Relaxed structures from a DFT study of N on O's site in amorphous InGaZnO4

They can include metastable forms and reference structures, such as a clean host or a free molecule. Learned potentials proposed many of the starting structures, and made any amorphous part.

A periodic cell (Ga24In24NO95Zn24, charge -1), relaxed in HSE06:
168
Lattice="12.9591 0 0 0 12.9591 0 0 0 12.9591" pbc="T T T"
O 7.541 0.428 0.153
Zn 1.173 10.155 0.235
O 10.392 0.619 0.253
O 3.343 5.709 0.269
In 5.353 6.175 0.391
Zn 11.281 9.797 0.525
In 10.242 2.648 0.585
Zn 8.754 8.281 0.798
In 12.029 6.912 0.953
O 0.43 0.954 1.135
O 7.673 6.766 1.204
O 2.732 9.668 1.221
Zn 11.821 12.739 1.156
O 9.602 4.484 1.256
O 12.62 10.965 1.306
O 6.622 2.552 1.512
O 10.48 8.315 1.532
In 2.522 4.301 1.58
In 4.314 11 1.585
O 3.472 12.894 1.639
O 6.054 9.586 1.659
O 8.896 11.396 1.694
Ga 7.078 0.827 1.9
O 3.97 2.908 2.026
Zn 1.624 12.663 2.114
O 5.595 5.345 2.249
O 0.839 6.97 2.177
Ga 7.288 10.81 2.321
O 0.641 3.953 2.421
O 6.144 12.285 2.436
O 10.969 2.527 2.596
Ga 5.591 3.551 2.657
In 2.266 8.341 2.739
Ga 3.659 1.32 2.842
O 11.48 5.99 2.931
Ga 7.652 6.298 3.001
O 4.184 7.653 2.957
O 8.443 0.948 3.132
In 12.901 2.061 3.087
Zn 9.774 12.441 3.227
O 11.646 12.563 3.159
In 10.18 4.325 3.3
Ga 0.371 5.574 3.26
Ga 12.525 10.923 3.252
O 1.345 11.289 3.381
O 1.923 1.284 3.508
O 2.854 5.204 3.539
Zn 10.613 7.877 3.633
O 8.158 4.639 3.674
Ga 4.574 6.011 3.828
O 4.218 10.692 3.792
In 5.47 8.989 3.91
O 7.35 9.989 3.925
O 11.795 9.441 3.995
O 5.016 1.291 4.104
O 6.322 6.947 4.138
O 8.793 7.352 4.122
O 5.367 4.077 4.451
Zn 5.084 12.314 4.46
N 1.917 8.859 4.714
Ga 2.389 10.749 4.901
In 8.009 0.997 5.088
O 0.525 5.437 5.076
O 12.926 1.712 5.154
O 9.368 12.041 5.181
Zn 7.156 4.455 5.29
O 10.865 4.046 5.355
O 3.026 12.547 5.407
Ga 1.75 1.127 5.45
Zn 8.077 10.618 5.533
In 2.43 4.743 5.598
O 11.289 7.206 5.597
Ga 7.482 7.652 5.554
O 4.045 6.234 5.726
O 6.685 12.415 5.748
In 12.94 8.924 5.759
In 4.853 2.528 5.921
O 2.752 2.693 5.871
Ga 11.844 5.474 5.93
O 7.049 2.597 6.03
O 6.02 8.798 6.018
O 0.637 10.947 5.999
Zn 11.44 2.302 6.208
In 2.974 8.061 6.36
O 9.552 1.443 6.542
O 7.107 6.005 6.55
O 8.676 8.914 6.481
O 3.48 10.123 6.722
Ga 10.261 7.997 6.912
Ga 9.915 12.551 6.869
O 1.384 0.385 7.284
Ga 5.334 6.003 7.335
O 1.127 7.952 7.294
O 11.411 9.366 7.264
Ga 0.133 11.915 7.393
O 4.727 1.005 7.455
O 4.825 4.178 7.501
In 3.353 12.112 7.461
Ga 6.277 12.797 7.508
O 11.521 12.812 7.627
Zn 8.101 2.387 7.697
O 2.077 5.074 7.695
O 12.17 5.451 7.723
O 4.294 7.447 8.002
In 5.269 9.453 7.962
O 8.747 11.682 8
O 12.429 2.462 8.157
O 9.634 6.861 8.2
O 5.301 11.497 8.24
Zn 8.104 5.683 8.38
Zn 8.55 9.746 8.363
O 7.14 0.957 8.65
Zn 1.374 1.747 8.655
Ga 3.36 4.217 8.652
In 0.818 6.521 8.669
O 8.429 3.832 8.828
Ga 12.162 4.081 8.894
O 6.279 6.051 9.119
Zn 11.885 9.52 9.116
O 0.037 11.117 9.12
O 6.976 9.064 9.154
Zn 11.612 0.995 9.27
O 2.97 2.55 9.293
O 2.675 12.308 9.401
In 4.857 1.548 9.561
Zn 8.532 12.934 9.595
O 9.857 1.406 9.833
O 12.264 7.691 9.836
O 4.104 9.453 9.837
O 9.908 9.296 9.85
O 10.807 4.39 10.118
In 3.995 7.433 10.13
Ga 9.383 3.153 10.231
O 0.441 4.67 10.158
O 3.862 5.188 10.189
In 10.297 7.064 10.185
Ga 1.085 12.047 10.293
Zn 5.899 4.664 10.413
O 1.982 7.047 10.436
Zn 7 7.585 10.357
O 0.34 0.831 10.465
O 5.934 2.794 10.726
O 4.949 0.013 10.844
In 3.834 11.214 10.825
O 8.466 6.457 10.851
O 8.174 11.815 11.147
Ga 9.03 10.145 11.211
Zn 0.472 7.657 11.435
Ga 12.023 4.823 11.632
In 2.193 5.108 11.551
O 1.826 11.249 11.737
O 5.425 7.585 11.766
Zn 6.349 12.416 11.938
O 8.786 3.226 11.962
O 10.776 6.19 12.201
O 7.952 9.091 12.243
In 0.634 1.956 12.287
O 11.902 3.128 12.347
O 6.552 4.86 12.317
O 10.282 10.91 12.319
Zn 6.788 2.84 12.469
O 0.364 5.859 12.511
O 5.103 10.943 12.518
O 2.072 3.316 12.605
In 8.618 5.378 12.648
Zn 6.019 9.252 12.639
O 12.807 8.696 12.84
Ga 9.11 12.304 12.935
